Computed properties of Li2BaSiO4 (I-42m)

Li2BaSiO4 was derived from Li2BaGeO4 (I-42m; itself a constructed crystal) by replacing Ge by Si.

How was it computed?
The geometry is from r2SCAN (our DFT code, 500 eV cutoff) under symmetry constraints. Single-point runs followed with the hybrid HSE06 (our DFT code) and RPA@r2SCAN (VASP). Values from PBEsol (our DFT code) follow a separate relaxation.

Computing times, on virtual CPUs of a shared AMD EPYC server
Method | k-points | One run
r2SCAN (our DFT code) | 7×7×7 | 36 s on 1 CPU
PBEsol (our DFT code) | 7×7×7 | 22 s on 1 CPU
r2SCAN (our DFT code, second run) | 7×7×7 | 32 s on 1 CPU
TASK (VASP) | 7×7×7 | not given
DD-r2SCANH (VASP) | 4×4×4 | not given
HSE06 (our DFT code) | 4×4×4 | 32 s on 1 CPU
RPA@r2SCAN (VASP) | n/a | not given
HSE06+BSE (VASP) | 6×6×6 | not given
One run is the wall time to compute the 8-atom cell from scratch, at fixed geometry with those k-points, plus any analysis of its bands, orbitals and charges, which differs between methods. One run of DD-r2SCANH (VASP) leaves out the run for its permittivity. The time of a method with +BSE in its name includes its semilocal bands and screening, but not the run whose gap it borrows. The RPA's time for a cell covers about twenty starts of its program, on the primitive cell and several k-meshes, which count as one run.

The RPA's numerical error is about 5 meV per atom in a crystal with a clear gap and 15 in one without, or at times three times that, so it doesn't resolve smaller differences.

Where are the atoms?
Tetragonal, I-42m (No. 121), with a = 5.300 Å, c = 7.034 Å
Li 4d (0, 1/2, 1/4)
O 8i (0.177, 0.177, 0.361)
Si 2b (0, 0, 1/2)
Ba 2a (0, 0, 0)

Ba has 8 O at 2.61 to 2.86 Å; Li has 4 O at 2.10 Å; Si has 4 O at 1.65 Å.

What does the calculation predict?
Property | Method and value
Band gap (eV) | r2SCAN gives 5.38, HSE06 gives 6.38, PBEsol gives 4.66
Formation energy (eV/atom) | r2SCAN gives −2.818, PBEsol gives −2.674, RPA@r2SCAN gives −2.868
Volume per atom (Å³) | r2SCAN gives 12.35, PBEsol gives 12.17
Mean static permittivity | r2SCAN gives 10.6, PBEsol gives 10.5
Bulk modulus (GPa) | PBEsol gives 90
Harmonic-mean electron mass (m_e) | r2SCAN gives 0.515, PBEsol gives 0.494

In r2SCAN the gap is indirect; the valence edge is mainly O p. The hybrid DD-r2SCANH in the program VASP disagrees on the band gap, giving 8.23 eV. Excitons were added by the Bethe-Salpeter equation (HSE06+BSE, in VASP), on PBEsol bands moved rigidly to the gap of HSE06. In tests, such excitons' binding energies lay up to 35% above those of published calculations. The ions are held still. In a polar crystal their screening weakens the real binding, at times severalfold if it is well under 1 eV. The equation's k-mesh and limited bands can put its refractive index 5% off, or 10% near the absorption edge. HSE06's gap is often 1 to 3 eV too narrow in a wide-gap crystal, and about 1 eV in a thin film, which puts the excitons too low by as much, and an index up to 15% too high. In HSE06+BSE, the lowest direct exciton's binding energy is 0.68 eV, the lowest bright exciton's energy is 5.79 eV and the mean refractive index at 589 nm is 1.84. The binding energy counts from the smallest direct gap, and that exciton is bright. The cohesive energies that follow leave out zero-point motion and spin-orbit coupling. Auxiliary-field quantum Monte Carlo (AFQMC, in our DFT code with VASP) gives a cohesive energy of 5.49 ± 0.07 eV/atom at the r2SCAN geometry, while PBEsol gives 5.66, r2SCAN gives 5.46, Hartree-Fock gives 3.73 and the RPA on Hartree-Fock's orbitals gives 5.13.

What is known of its stability?
At 0 K, r2SCAN finds no imaginary vibration at the zone centre.